Relaxed surfaces of NbZrGaO6 (P321)

Miller indices refer to the conventional cell with roughly a = 8.7 Å, c = 4.7 Å. A slab's termination, or an adsorbate's site, needn't be the most stable one. Unless it was free, the lattice is the bulk crystal's, which may come from another functional.

A (10-10) slab (6 Ga, 6 Nb, 36 O and 6 Zr atoms), relaxed in r2SCAN with the first 23 atoms held:
54
Lattice="4.6641 0 0 0 8.6665 0 0 0 29.3607" pbc="T T F"
O 3.44 1.446 11.743
O 3.452 4.415 11.817
O 3.44 7.265 11.821
O 1.212 0.081 12.605
O 1.225 2.932 12.601
O 1.225 5.779 12.679
Nb 0 1.605 13.183
Ga 2.397 4.333 13.462
Zr 2.332 7.407 13.783
O 3.452 2.868 14.214
O 3.63 0.152 14.31
O 3.452 5.717 14.355
O 1.034 1.357 15.005
O 1.225 4.288 15.106
O 1.034 7.158 15.268
Ga 0 0 15.964
Zr 2.332 2.518 15.964
Nb 0 5.456 15.964
O 3.63 7.158 16.66
O 3.44 4.288 16.822
O 3.63 1.357 16.923
O 1.034 0.152 17.618
O 1.212 5.717 17.573
O 0.714 2.659 7.616
O 1.112 5.533 7.588
O 1.029 8.494 7.649
Ga 0.082 4.265 8.458
Zr 2.134 6.884 8.467
Nb 0.177 1.165 8.578
O 3.497 2.87 9.087
O 3.342 0.009 9.231
O 3.634 5.714 9.328
O 1.214 1.382 10.152
O 0.976 4.417 10.171
O 1.208 7.179 10.229
Zr 2.385 3.099 10.657
Ga 2.357 8.652 10.948
Nb 4.645 5.912 11.218
O 1.217 2.886 17.708
Zr 2.343 7.405 18.191
Ga 2.272 4.33 18.457
Nb 0.074 1.558 18.723
O 3.542 5.78 19.171
O 3.503 0.056 19.349
O 3.421 2.908 19.291
O 1.028 1.711 20.24
O 1.444 4.447 20.212
O 1.445 7.226 20.225
Nb 4.653 5.782 20.656
Ga 2.757 8.318 21.085
Zr 2.62 2.935 21.15
O 3.968 4.322 21.716
O 3.883 7.037 21.781
O 2.904 1.203 21.989

A (11-21) slab (12 Ga, 12 Nb, 72 O and 12 Zr atoms), relaxed in r2SCAN with the first 47 atoms held:
108
Lattice="9.8418 0 0 -1.6054 9.71 0 0 0 28.3719" pbc="T T F"
O 3.775 1.963 11.818
O 0.064 5.154 11.763
Ga -0.531 3.242 12.025
O 6.007 8.564 11.959
Ga 3.346 0.077 12.113
O 4.777 4.556 12.29
O 1.225 7.848 12.342
O 8.739 1.405 12.38
Nb 6.823 0.739 12.48
Nb -0.384 6.852 12.48
Nb 3.007 3.545 12.834
O 7.469 6.249 12.841
O 3.531 9.355 12.772
O 1.258 2.81 12.856
Zr 6.635 4.45 12.991
Zr 3.308 7.272 12.991
Zr 0.609 0.717 13.398
O 6.235 2.272 13.43
O -1.393 8.479 13.366
O 2.469 5.398 13.467
Ga 6.631 7.817 13.656
O 8.593 3.726 13.849
O 2.628 0.393 13.905
O 4.946 6.907 14.058
O 5.926 9.544 14.249
O -0.04 6.364 14.421
O 3.727 3.068 14.523
O 2.275 7.759 14.938
O 5.985 4.569 14.992
O -0.019 1.46 15.133
Ga 1.679 5.847 15.199
Ga 5.556 2.683 15.288
O 5.041 0.744 15.516
O 6.987 7.162 15.465
O 1.107 4.011 15.555
Nb 9.033 3.345 15.655
Nb 1.827 9.458 15.655
O 7.347 2.251 15.946
O 3.469 5.416 16.03
Nb 5.217 6.151 16.008
O -0.162 8.854 16.016
Zr 7.124 0.167 16.166
Zr -0.997 7.056 16.166
O 2.423 1.375 16.541
Zr 2.819 3.323 16.573
O 8.445 4.878 16.605
O 4.68 8.004 16.642
O 2.281 8.12 7.593
O 5.378 1.193 8.23
O 7.586 2.799 8.469
O -0.493 9.035 8.684
Ga 7.038 0.983 8.919
O 8.809 5.453 8.927
O 3.062 5.697 8.942
O 2.283 1.87 8.965
O 4.79 8.483 8.987
Nb 2.91 7.796 9.139
Ga -0.534 7.304 9.247
O 8.659 0.229 9.399
Nb 7.256 4.283 9.445
O 5.271 3.668 9.635
Nb 0.82 0.928 9.659
Zr 4.245 1.76 9.664
O 6.168 5.976 9.674
Zr 1.226 4.812 9.8
O 1.106 6.836 9.837
O 0.181 2.914 10.197
Zr 6.307 7.946 10.166
O 2.303 9.425 10.248
Ga 4.332 5.19 10.33
O 6.37 1.187 10.733
O 8.381 7.524 10.821
O 2.671 4.22 10.944
O 3.966 6.909 11.117
O 7.608 3.815 11.235
O 1.417 0.459 11.341
Ga 0.582 0.718 16.824
O 4.84 2.926 17.135
O 1.018 6.332 17.133
O 7.144 9.526 17.244
O -0.097 2.461 17.504
O 2.184 9.053 17.627
O 5.573 5.61 17.755
O 6.178 0.584 18.122
O 8.188 7.252 18.145
O 2.252 4.113 18.299
Ga 4.019 8.502 18.287
O 0.98 0.164 18.622
Nb 5.572 2.299 18.807
O 3.315 6.892 18.761
Nb 1.535 6.051 18.966
O 7.211 2.96 19.239
Nb 7.299 8.926 19.27
Zr 1.142 9.544 19.268
Zr -0.452 2.776 19.399
O 5.542 8.049 19.402
O -0.185 5.017 19.607
O 4.153 1.2 19.721
Zr 4.92 5.789 19.653
Ga 8.238 6.239 19.715
O 1.017 7.637 19.848
O 4.593 3.683 19.866
O 8.721 0.926 19.986
Ga 2.733 3.524 20.077
O 1.312 2.474 20.355
O 6.678 5.624 20.405
O 2.703 5.324 20.498
O 8.16 7.969 20.569

A (12-31) slab (15 Ga, 15 Nb, 90 O and 15 Zr atoms), relaxed in r2SCAN with the first 49 atoms held:
135
Lattice="9.8418 0 0 -0.6049 12.7183 0 0 0 28.0888" pbc="T T F"
O 6.126 7.32 11.744
O 2.855 11.716 11.721
O 9.633 3.324 11.801
Zr 6.534 9.253 11.97
Ga 0.47 5.201 12.107
O 1.188 7.008 12.321
O 7.567 11.223 12.347
O 4.768 2.78 12.37
O 5.767 0.22 12.496
O 2.299 4.459 12.534
Ga 3.211 9.947 12.477
O 8.617 8.636 12.582
Nb 6.835 5.605 12.747
Zr 3.207 6.52 12.674
Ga 6.557 1.975 12.847
Nb 3.019 2.799 13.105
O 7.275 3.823 13.229
O 1.393 9.694 13.154
O 3.835 8.294 13.318
O 8.276 1.227 13.407
O 4.919 5.542 13.417
O 0.162 12.361 13.38
O 3.29 0.894 13.969
Zr 9.233 3.008 14
O 0.041 5.012 14.006
Nb 8.015 12.034 14.003
O 1.249 2.314 14.145
O 6.31 9.15 14.062
O 7.423 6.639 14.225
O 3.915 10.635 14.168
Zr 4.323 12.568 14.393
Ga 8.101 8.517 14.531
O 8.82 10.324 14.745
O 5.962 1.821 14.771
O 2.557 6.096 14.793
Ga 1.605 0.544 14.901
O 3.557 3.536 14.92
O 0.088 7.775 14.958
O 6.407 11.952 15.005
Zr 0.997 9.836 15.098
Nb 4.625 8.92 15.171
Ga 4.347 5.29 15.271
Nb 0.809 6.115 15.529
O 9.629 0.292 15.578
O 5.065 7.139 15.653
O 1.624 11.61 15.741
O 8.399 2.958 15.804
O 6.066 4.542 15.831
O 2.708 8.858 15.841
O 6.466 9.215 7.079
O 2.238 4.554 7.589
O -0.157 6.441 7.732
O 9.133 9.259 8.046
Ga 0.748 7.967 8.131
O 1.716 9.689 8.095
O 2.491 7.28 8.531
Nb 7.281 8.699 8.481
O 8.626 11.739 8.509
Nb 0.403 10.995 8.786
O 4.79 5.046 8.896
Nb 2.737 5.274 9.046
O 7.237 6.789 9.056
O 8.303 3.75 9.19
O 3.835 11.037 9.218
O 0.747 2.298 9.308
Zr 8.958 5.667 9.343
O 5.259 8.26 9.284
Zr 3.447 9.032 9.289
O 1.356 12.564 9.389
O 4.371 1.229 9.849
Ga 2.473 1.81 9.762
O 6.151 12.37 9.917
O 3.24 3.488 10.008
Ga 5.509 6.49 9.995
O -0.019 7.814 10.029
O 7.346 9.846 10.118
Zr 5.283 3.325 10.175
O 1.007 5.259 10.188
Nb 9.027 2.392 10.314
Ga 7.78 11.708 10.304
Nb 4.444 12.24 10.504
O 0.171 10.561 10.654
O 3.713 6.467 10.813
O 9.408 0.457 10.85
O 7.002 2.265 10.93
O 2.375 9.013 10.974
O 6.065 4.911 11.054
O 4.867 10.21 11.522
Nb 0.416 8.596 11.608
Zr 0.949 12.396 11.574
O 2.202 1.611 11.671
O 8.516 5.786 11.652
Zr 6.986 6.209 16.338
Nb 6.458 2.537 16.414
O 7.664 8.336 16.447
O 4.088 12.414 16.501
O 2.312 1.267 16.621
O 1.044 4.288 16.57
Zr 2.743 3.21 16.834
O 8.92 5.753 16.82
O 5.249 9.785 16.777
O 3.666 5.274 17.106
Ga 5.836 11.936 17.067
O 7.262 0.922 17.247
O 0.415 9.498 17.181
O 4.813 2.553 17.367
Ga 9.198 3.718 17.448
O 1.199 6.955 17.402
Zr 9.38 0.416 17.524
Ga 2.153 8.599 17.604
Nb 8.499 9.429 17.703
O 7.721 11.141 17.724
Nb 2.342 12.305 17.692
O 7.286 3.609 17.905
O 0.009 2.148 18.125
O 6.672 6.29 18.307
O 2.703 10.369 18.282
O 0.56 12.148 18.259
O 3.529 7.781 18.573
Zr 4.671 9.799 18.763
O 5.305 11.571 18.832
O 3.021 3.697 18.929
Nb 3.304 5.794 18.911
O 3.586 0.728 19.016
Zr -0.175 6.371 18.967
O 8.76 8.293 19.134
Ga 4.365 2.387 19.239
O 9.085 4.558 19.243
Zr 6.908 4.491 19.636
O 1.642 6.079 19.795
O 4.831 5.783 19.988
Ga 6.322 7.155 19.98
O 5.881 8.842 19.988
O 5.716 3.023 20.217
O 7.607 6.11 20.712

A (10-10) slab (6 Ga, 6 Nb, 36 O and 6 Zr atoms), relaxed in r2SCAN:
54
Lattice="4.6641 0 0 0 8.6665 0 0 0 29.231" pbc="T T F"
O 1.897 1.381 7.398
O 0.838 7.224 7.37
O 1.031 4.392 7.51
Ga 1.982 8.453 8.18
Nb 0.098 5.807 8.273
Zr 2.173 2.951 8.543
O 3.191 7.171 8.88
O 3.51 4.428 9.155
O 3.615 1.554 9.354
O 0.948 5.788 9.931
O 1.198 8.646 9.951
O 1.087 2.9 10.187
Nb 4.62 1.165 10.827
Ga 4.57 4.288 10.871
Zr 2.388 6.981 10.86
O 3.671 2.821 11.674
O 3.423 8.607 11.705
O 3.6 5.703 11.751
O 1.247 1.398 12.496
O 1.007 4.524 12.494
O 1.196 7.221 12.569
Zr 2.268 3.084 13.053
Ga 2.243 0.014 13.377
Nb 0.005 5.939 13.633
O 3.45 1.465 14.179
O 3.451 4.442 14.201
O 3.428 7.29 14.201
O 1.214 0.109 15.03
O 1.236 2.957 15.03
O 1.214 5.798 15.052
Nb 4.659 1.606 15.598
Ga 2.421 4.347 15.854
Zr 2.396 7.417 16.178
O 3.657 0.191 16.737
O 3.468 2.888 16.662
O 3.417 5.731 16.735
O 1.064 1.37 17.48
O 1.241 4.274 17.526
O 0.993 7.155 17.557
Zr 2.277 2.648 18.371
Nb 0.044 5.499 18.404
Ga 0.094 8.621 18.36
O 3.577 7.233 19.044
O 3.716 1.455 19.3
O 3.466 4.313 19.28
O 1.049 5.888 19.877
O 1.154 0.095 20.076
O 1.473 2.838 20.351
Zr 2.491 7.284 20.688
Nb 4.566 1.474 20.958
Ga 2.682 4.119 21.051
O 3.633 0.058 21.721
O 2.767 5.714 21.833
O 3.826 2.891 21.861

A (21-30) slab (12 Ga, 12 Nb, 72 O and 12 Zr atoms), relaxed in r2SCAN with the first 41 atoms held:
108
Lattice="4.6641 0 0 0 22.9294 0 0 0 26.1864" pbc="T T F"
O 3.63 22.914 10.962
O 3.452 7.567 11.15
Nb 0 16.985 11.115
Zr 2.332 9.351 11.162
O 3.452 15.356 11.162
O 1.225 5.971 11.391
O 1.225 13.698 11.418
O 1.212 21.254 11.353
Nb 0 12.254 11.533
Zr 2.332 4.018 11.623
Ga 2.267 19.654 11.744
O 3.63 2.606 12.148
O 3.63 10.512 12.122
O 3.44 18.048 12.099
O 1.034 1.24 12.411
O 1.225 16.363 12.423
Zr 2.332 22.663 12.447
O 1.034 8.629 12.484
Nb 0 6.793 12.584
Ga 2.397 14.74 12.69
O 3.452 13.109 12.921
O 3.44 5.409 13.013
O 3.44 20.764 12.957
O 1.034 11.422 13.174
O 1.212 19.192 13.325
O 1.212 3.775 13.391
Ga 0 9.827 13.635
O 3.63 8.174 13.799
O 3.452 0.615 13.999
Nb 0 2.245 13.951
O 3.452 15.756 13.987
Zr 2.332 17.54 13.999
O 1.212 6.513 14.19
O 1.225 14.16 14.228
O 1.225 21.887 14.254
Nb 0 20.443 14.37
Zr 2.332 12.207 14.46
Ga 2.267 4.913 14.581
O 3.44 3.308 14.936
O 3.63 10.795 14.985
O 3.63 18.701 14.959
O 1.134 17.661 7.416
O 0.829 9.874 7.561
O 1.03 2.652 7.667
O 3.489 15.105 7.971
Ga 4.647 16.44 8.131
O 3.564 7.302 8.22
O 1.602 12.885 8.345
O 3.608 22.469 8.273
Zr 2.354 1.066 8.405
O 1.089 20.57 8.543
O 1.214 5.386 8.596
Nb 4.54 8.777 8.696
Ga 1.726 11.162 8.656
Nb 0.214 3.917 8.815
Zr 2.03 18.701 8.791
O 3.178 9.991 9.227
O 3.52 2.296 9.336
O 3.687 17.638 9.268
Zr 2.427 14.334 9.431
O 1.04 15.946 9.623
O 1.091 0.459 9.697
Ga 2.456 6.518 9.661
O 1.293 8.05 9.704
Nb 4.622 21.481 9.687
O 3.395 4.865 9.951
O 3.589 12.702 10.148
O 3.368 20.187 10.11
O 1.013 3.185 10.359
O 0.999 10.78 10.369
O 1.209 18.526 10.583
Ga 4.62 1.552 10.844
Zr 2.279 7.981 15.215
O 1.039 9.49 15.239
O 1.162 1.584 15.32
Nb 4.659 14.965 15.363
O 1.217 16.71 15.492
Ga 2.434 22.816 15.53
O 3.435 6.087 15.705
O 3.361 13.64 15.812
O 1.163 19.533 15.807
O 3.513 21.244 15.801
O 1.256 4.461 16.212
O 1.377 11.92 16.402
Ga 0.04 18.14 16.591
O 3.406 1.062 16.746
O 3.779 16.474 16.725
O 3.413 8.858 16.761
Zr 2.345 2.909 16.896
Nb 0.084 10.452 16.882
O 1.241 7.054 17.018
O 0.919 14.536 16.959
Nb 4.419 5.773 17.211
O 1.48 22.089 17.176
Zr 2.236 20.068 17.356
Ga 2.547 13.07 17.479
Zr 2.078 16.058 17.625
O 3.719 4.091 17.766
O 3.674 11.591 17.827
O 3.955 19.408 17.772
Nb 0.201 0.424 17.86
O 1.534 18.012 17.912
Ga 2.317 8.155 18.093
O 1.18 1.988 18.248
O 1.109 9.556 18.207
O 3.529 6.803 18.529
O 2.788 14.486 18.615
O 4.165 22.634 19.255

A (02-21) slab (12 Ga, 12 Nb, 72 O and 12 Zr atoms), relaxed in r2SCAN with the first 45 atoms held:
108
Lattice="8.6665 0 0 -4.3332 11.9727 0 0 0 27.2389" pbc="T T F"
O 0.152 9.11 11.517
O 2.868 9.309 11.554
Ga 4.333 10.602 11.63
O 4.415 0.09 11.705
O 7.265 0.083 11.694
O -2.949 9.22 11.664
O 1.446 0.034 11.755
Zr -1.259 10.452 11.92
Ga 0 7.268 12.158
Nb 5.456 7.268 12.158
Zr -1.259 4.084 12.395
O 0.081 2.473 12.61
O 2.932 2.48 12.621
O 5.779 2.529 12.561
Ga 4.333 3.933 12.685
O 5.717 5.315 12.651
O 2.868 5.227 12.761
O 0.152 5.425 12.798
Nb 5.939 0.672 12.915
O -1.508 7.637 13.348
O 1.357 7.472 13.553
O 4.288 7.684 13.594
Zr 2.518 9.085 13.619
O 4.288 10.485 13.645
O 1.357 10.697 13.686
O -1.508 10.532 13.891
Nb 1.605 5.525 14.324
O 4.485 0.771 14.441
O 7.201 0.97 14.478
O 1.384 0.881 14.588
Ga 0 2.264 14.553
O 4.415 3.724 14.629
O 7.265 3.717 14.618
O 1.446 3.668 14.678
Zr 3.074 2.113 14.844
Nb -3.211 10.902 15.081
Ga 0 10.902 15.081
Zr -1.259 7.717 15.319
O 0.081 6.106 15.534
O 2.932 6.114 15.545
O 5.779 6.163 15.484
Ga 4.333 7.567 15.609
O -2.949 8.949 15.575
O 2.868 8.861 15.685
O 0.152 9.059 15.722
O -4.131 11.801 7.615
O 5.391 3.468 7.788
O -3.157 8.843 8.129
O 0.152 5.08 8.36
O 6.049 6.253 8.53
Nb -3.005 10.633 8.491
O 0.127 8.442 8.741
O 3.593 5.55 8.793
Ga 4.486 7.337 8.793
O 2.922 8.289 8.821
Zr -0.677 6.703 9.134
Zr 7.38 0.351 9.229
O 5.687 1.29 9.239
Nb 5.3 4.475 9.157
Ga -0.046 3.628 9.384
O 1.646 10.748 9.395
O -1.366 11.053 9.428
O -0.019 1.836 9.747
O 4.381 10.754 9.814
Ga 4.171 0.539 9.85
O 2.765 1.718 9.925
Nb 1.599 8.984 9.889
O 7.028 4.155 10.29
O 1.313 3.869 10.643
Zr 2.611 5.411 10.623
O 1.152 6.859 10.586
O 4.216 4.017 10.748
O 4.33 6.956 10.719
O -1.513 6.909 10.964
Nb 1.635 1.903 11.38
Nb 5.85 4.311 15.818
O -1.504 11.287 16.295
O -0.091 2.214 16.502
O 1.325 11.109 16.511
O 4.342 11.262 16.508
Zr 6.854 0.706 16.6
O 5.744 2.372 16.629
O 2.715 2.28 16.991
O 4.499 4.411 17.28
Ga 0.153 5.771 17.337
Nb 1.581 9.151 17.365
O -1.47 4.751 17.494
O -1.333 7.438 17.481
O 4.498 7.339 17.586
O 1.42 7.214 17.766
O 1.334 4.412 17.852
Ga 4.399 2.524 17.985
Nb 0.792 2.268 18.105
Zr 3.044 5.706 18.062
Zr -1.068 11.302 18.233
O 7.765 0.745 18.402
O 2.972 9.816 18.391
Ga 4.4 11.066 18.433
O 0.134 9.681 18.464
O 4.432 0.773 18.581
Nb -2.696 7.796 18.627
O 1.525 0.506 18.729
O -2.833 9.756 18.864
O -0.229 3.124 19.447
Zr 6.78 4.351 19.405
O 5.335 3.205 19.473
O 3.51 5.769 19.779
O -2.225 6.445 19.811

A (31-40) slab (15 Ga, 15 Nb, 90 O and 15 Zr atoms), relaxed in r2SCAN with the first 55 atoms held:
135
Lattice="4.6641 0 0 0 31.2475 0 0 0 26.9652" pbc="T T F"
Ga 0 16.826 11.357
O 1.225 0.39 11.639
O 1.225 21.194 11.555
O 1.212 10.776 11.663
O 3.63 15.194 11.67
O 3.44 4.821 11.771
O 3.63 25.783 11.87
Zr 2.332 19.27 11.962
Ga 2.397 30.046 12.051
O 1.212 13.576 12.211
O 1.212 3.289 12.28
Nb 0 9.303 12.361
O 1.034 23.941 12.402
O 3.452 28.443 12.429
O 3.452 7.685 12.556
O 3.63 17.912 12.614
Ga 2.267 12.018 12.745
Nb 0 22.122 12.668
O 1.034 26.785 12.834
O 1.225 6.058 12.961
O 1.034 16.576 13
Zr 2.332 1.705 13.101
Nb 0 4.63 13.207
O 3.44 10.451 13.244
Zr 2.332 15.079 13.172
O 3.44 20.782 13.22
O 3.452 31.175 13.251
Ga 0 25.238 13.439
O 1.225 29.607 13.636
O 1.225 8.803 13.72
O 1.212 19.189 13.745
O 3.63 23.607 13.752
O 3.44 13.234 13.852
O 3.63 2.948 13.951
Zr 2.332 27.683 14.044
Ga 2.397 7.211 14.133
O 1.212 21.989 14.292
O 1.212 11.702 14.362
Nb 0 17.716 14.442
O 1.034 1.106 14.483
O 3.452 5.608 14.511
O 3.452 16.098 14.637
O 3.63 26.325 14.695
Nb 0 30.534 14.75
Ga 2.267 20.431 14.827
O 1.034 3.951 14.916
O 1.225 14.471 15.042
O 1.034 24.988 15.081
Zr 2.332 10.118 15.183
O 3.452 8.34 15.332
Nb 0 13.043 15.289
O 3.44 18.864 15.326
Zr 2.332 23.492 15.254
O 3.44 29.195 15.302
Ga 0 2.404 15.521
O 0.799 24.768 7.424
O 1.645 27.84 7.86
O 1.027 17.591 8.143
O 3.589 22.254 8.233
Ga 1.736 26.143 8.352
O 1.113 9.641 8.605
Nb 4.525 23.77 8.661
O 1.238 20.392 8.809
O 0.708 30.795 8.862
O 3.603 14.531 9.022
Zr 2.361 16.063 9.015
O 3.163 25.044 9.046
Nb 0.213 18.973 9.142
Zr 2.048 29.38 9.079
O 3.472 7.157 9.389
Ga 4.635 8.48 9.439
O 0.909 2.192 9.504
O 1.087 12.658 9.481
O 1.322 23.137 9.683
O 3.582 27.831 9.684
O 3.524 17.378 9.832
Ga 2.502 21.634 9.755
O 1.59 5.012 9.949
Zr 2.025 10.784 9.866
O 0.981 25.919 10.093
O 3.401 19.983 10.215
Nb 0.032 0.789 10.278
O 1.096 15.582 10.362
O 3.262 30.498 10.358
Ga 1.98 3.359 10.538
O 3.678 9.806 10.455
Nb 4.613 13.666 10.523
O 1.018 18.372 10.757
Zr 2.409 6.477 10.911
O 1.249 28.804 10.864
O 3.286 2.009 11
O 1.025 8.158 10.978
O 3.544 22.826 11.005
Zr 2.282 24.593 11.041
O 3.374 12.422 11.089
Nb 4.547 27.466 11.142
O 3.548 0.726 15.641
O 1.327 6.822 15.887
O 1.139 17.194 15.896
O 3.422 21.659 15.875
O 1.344 27.586 15.979
Zr 2.478 4.788 16.069
Ga 2.364 15.658 16.137
O 3.567 11.518 16.163
O 1.138 30.4 16.277
O 1.231 20.088 16.515
O 1.121 9.642 16.568
O 3.682 14.212 16.59
Nb 0.07 26.205 16.599
O 3.26 3.196 16.684
O 3.397 24.51 16.683
Nb 4.496 7.653 16.783
Ga 2.481 28.933 16.951
O 1.202 22.728 17.139
Zr 2.324 0.7 17.176
O 0.796 1.853 17.187
O 1.064 12.351 17.206
O 3.62 6.173 17.33
O 3.376 16.872 17.269
Zr 2.22 18.631 17.42
Nb 4.364 21.523 17.441
O 3.613 27.367 17.4
Ga 4.637 10.676 17.687
O 1.488 14.98 17.712
Zr 2.728 13.101 18.03
O 1.064 25.399 18.037
O 4.08 8.917 18.118
O 3.652 19.859 18.125
Ga 2.255 24.012 18.063
O 2.786 30.245 18.159
Nb 0.066 16.02 18.308
O 3.457 22.651 18.627
O 1.035 17.589 18.781
O 3.635 11.678 18.896
O 3.825 14.85 19.33

A (20-21) slab (12 Ga, 12 Nb, 72 O and 12 Zr atoms), relaxed in r2SCAN with the first 43 atoms held:
108
Lattice="8.6665 0 0 4.3332 11.9727 0 0 0 27.9262" pbc="T T F"
O 5.842 0.17 11.662
O 8.712 0.421 11.655
O 7.31 9.495 11.655
Zr 9.926 7.717 11.793
Ga 4.333 7.466 12.003
Nb 2.728 4.306 12.314
O 1.465 2.716 12.357
O 7.283 2.627 12.467
O 4.181 2.794 12.543
O 4.252 5.612 12.623
O 10.068 5.625 12.628
O 7.22 5.576 12.688
Zr 1.815 0.746 13.018
O 2.887 7.888 13.348
O 5.734 7.839 13.408
O 8.585 7.852 13.413
O 8.515 10.67 13.493
O 11.616 10.837 13.569
Nb 7.061 9.159 13.722
O 5.799 10.749 13.679
Ga 8.666 5.998 14.033
Zr 5.592 5.747 14.242
O 8.712 1.071 14.381
O 5.842 1.321 14.374
O 2.977 3.969 14.381
Ga 4.333 2.563 14.48
Nb 7.544 2.563 14.48
O 2.977 1.156 14.579
O 5.842 3.804 14.586
O 8.712 4.055 14.579
Zr 9.926 11.351 14.717
Ga 4.333 11.1 14.927
Nb 11.394 7.94 15.237
O 10.132 6.349 15.281
O 7.283 6.261 15.391
O 4.181 6.428 15.467
O 4.252 9.246 15.547
O 7.22 9.21 15.612
O 10.068 9.259 15.551
Zr 1.815 4.38 15.942
O 5.734 11.473 16.332
O 8.585 11.486 16.337
O 11.554 11.522 16.271
O 6.354 0.358 7.365
O 6.13 3.055 7.51
O 8.837 3.265 7.547
O 0.198 0.469 7.592
O 3.526 0.164 7.764
Nb 7.571 1.92 7.936
O 3.213 3.781 7.861
O 4.276 6.337 8.082
O 10.242 8.888 8.072
Zr 9.674 10.957 8.175
O 10.16 6.284 8.295
O 7.385 8.501 8.391
O 4.425 9.051 8.526
Ga 4.3 10.94 8.521
Ga 4.799 3.498 8.63
Ga 8.919 7.622 8.575
Zr 1.555 4.137 8.711
Nb 3.203 7.527 8.678
Nb 2.82 0.623 9.386
O 5.874 11.034 9.533
O 1.514 2.06 9.644
O 11.441 10.993 9.613
O 4.415 1.929 9.666
O 7.338 1.952 9.822
O 8.526 10.983 9.777
Zr 6.309 9.034 9.959
O 5.776 4.282 10.216
O 8.535 4.35 10.345
O 8.511 7.041 10.408
O 2.719 4.388 10.506
O 2.948 7.289 10.592
O 5.813 7.111 10.668
Nb 7.096 5.506 10.84
Ga 8.759 2.408 11.049
Zr 5.611 2.094 11.33
O 4.388 9.391 11.411
O 3.023 0.39 11.468
O 10.194 9.609 11.522
Ga 8.684 10.894 11.617
Nb 11.898 10.891 11.565
O 4.244 2.303 16.288
O 7.063 2.456 16.426
O 1.457 2.403 16.485
Nb 2.748 0.849 16.642
Ga 8.655 9.807 17.013
O 2.858 7.555 17.349
Zr 5.59 9.344 17.301
O 8.695 4.423 17.4
O 3.215 4.642 17.424
Nb 7.33 5.84 17.36
Ga 4.149 6.19 17.376
Ga 8.562 2.515 17.486
O 5.71 7.172 17.623
Zr 5.121 2.611 17.938
O 6.034 4.571 18.026
Nb 11.599 11.578 18.113
O 7.28 9.587 18.185
O 3.306 1.392 18.304
O 8.442 6.948 18.272
O 10.111 10.064 18.287
O 8.563 0.987 18.441
O 4.193 10.204 18.486
O 5.988 1.019 18.644
Zr 10.207 8.044 18.853
O 11.001 7.607 20.356
